Relaxed surfaces of LiNiSn (P63/mmc)

Miller indices refer to the conventional cell with roughly a = 4.4 Å, c = 5.3 Å. A slab's termination, or an adsorbate's site, needn't be the most stable one. Unless it was free, the lattice is the bulk crystal's, which may come from another functional.

A (11-20) slab with H added as an adsorbate (1 H, 8 Li, 8 Ni and 8 Sn atoms), relaxed in RPBE with the first 12 atoms held:
25
Lattice="5.4835 0 0 0 7.8151 0 0 0 21.0481" pbc="T T F"
Sn 1.767 2.617 5.73
Sn 3.705 5.195 5.73
Li 2.736 7.813 5.83
Li 5.477 7.813 5.966
Ni 4.616 2.81 6.185
Ni 0.856 5.002 6.185
Ni 1.196 1.357 8.025
Ni 4.276 6.454 8.025
Sn 3.966 1.283 8.138
Sn 1.505 6.529 8.138
Li 2.736 3.906 8.228
Li 5.477 3.906 8.256
Sn 4.136 5.199 10.346
Li 0.03 7.779 10.295
Li 2.821 7.758 10.329
Sn 1.264 2.605 10.434
Ni 3.987 2.542 10.545
Ni 1.402 5.236 10.461
Ni 2.22 1.181 12.337
Ni 4.017 6.564 12.597
Li 2.78 3.993 12.668
Sn 1.333 6.636 12.714
Sn 4.797 1.306 12.822
Li 5.394 4.192 12.774
H 3.985 5.242 13.474

A (11-20) slab with H added as an adsorbate (1 H, 8 Li, 8 Ni and 8 Sn atoms), relaxed in RPBE with the first 12 atoms held:
25
Lattice="5.4835 0 0 0 7.8151 0 0 0 21.0481" pbc="T T F"
Sn 1.767 2.617 5.73
Sn 3.705 5.195 5.73
Li 2.736 7.813 5.83
Li 5.477 7.813 5.966
Ni 4.616 2.81 6.185
Ni 0.856 5.002 6.185
Ni 1.196 1.357 8.025
Ni 4.276 6.454 8.025
Sn 3.966 1.283 8.138
Sn 1.505 6.529 8.138
Li 2.736 3.906 8.228
Li 5.477 3.906 8.256
Li 5.477 7.813 10.199
Sn 1.482 2.61 10.398
Sn 3.989 5.202 10.398
Li 2.736 7.813 10.362
Ni 4.26 2.53 10.508
Ni 1.212 5.282 10.508
Ni 0.816 0.992 12.365
Ni 4.655 6.819 12.365
Li 5.477 3.906 12.591
Li 2.736 3.906 12.677
Sn 3.555 1.367 12.804
Sn 1.917 6.444 12.804
H 5.477 7.813 13.389

A (11-20) slab (8 Li, 8 Ni and 8 Sn atoms), relaxed in RPBE with the first 12 atoms held:
24
Lattice="5.4835 0 0 0 7.8151 0 0 0 21.0481" pbc="T T F"
Sn 1.767 2.617 5.73
Sn 3.705 5.195 5.73
Li 2.736 7.813 5.83
Li 5.477 7.813 5.966
Ni 4.616 2.81 6.185
Ni 0.856 5.002 6.185
Ni 1.196 1.357 8.025
Ni 4.276 6.454 8.025
Sn 3.966 1.283 8.138
Sn 1.505 6.529 8.138
Li 2.736 3.906 8.228
Li 5.477 3.906 8.256
Li 2.725 0.003 10.285
Li 5.474 7.811 10.315
Sn 1.207 2.615 10.402
Sn 4.235 5.2 10.397
Ni 3.923 2.56 10.513
Ni 1.517 5.254 10.517
Ni 1.859 1.084 12.353
Ni 3.581 6.727 12.351
Li 2.717 3.913 12.579
Li 5.452 3.915 12.716
Sn 4.499 1.292 12.809
Sn 0.944 6.519 12.809
